Relaxed structures: P63/mmc C(0001) on Fm-3m MgO(100)

5 cells of C(0001) on 3 of MgO(100), with [1-100] along [001]; the film is strained by +2.2% and −1.6% in the plane and +0.2% along its normal. The learned potential PET-MAD placed the film on the substrate, for up to three pairs of terminations. DFT then relaxed up to 6 Å on each side of the interface, with the rest of the substrate held and the rest of the film rigid, and the same atoms of each slab alone.

The strained slab of P63/mmc C(0001) alone (C40), relaxed in r2SCAN+rVV10:
40
Lattice="2.9591 2.9591 0 -5.9181 2.9591 0 0 0 24" pbc="T T F"
C 0.076 1.239 6.749
C -2.691 2.023 6.748
C -4.067 2.423 6.749
C -0.323 2.615 6.749
C -1.699 3.015 6.75
C 2.044 3.207 6.749
C 0.668 3.607 6.749
C -4.466 3.799 6.749
C -2.099 4.391 6.749
C -3.475 4.79 6.749
C 0.157 1.296 10.262
C -1.219 1.695 10.263
C 1.148 2.287 10.263
C -3.985 2.479 10.263
C -5.362 2.879 10.263
C -1.619 3.071 10.262
C -2.995 3.471 10.263
C 0.749 3.663 10.263
C -0.627 4.062 10.263
C -3.394 4.847 10.263
C -1.15 1.738 13.736
C -2.526 2.138 13.735
C 1.217 2.33 13.736
C -0.159 2.729 13.735
C -5.293 2.922 13.736
C 2.208 3.321 13.735
C -2.926 3.514 13.736
C -4.302 3.913 13.735
C -0.558 4.105 13.736
C -1.935 4.505 13.735
C -0.719 0.392 17.252
C 0.273 1.383 17.251
C -2.494 2.167 17.252
C -3.87 2.567 17.251
C -0.127 2.759 17.252
C -1.503 3.158 17.251
C 0.864 3.75 17.251
C -4.269 3.942 17.252
C -1.902 4.534 17.252
C -3.278 4.934 17.251
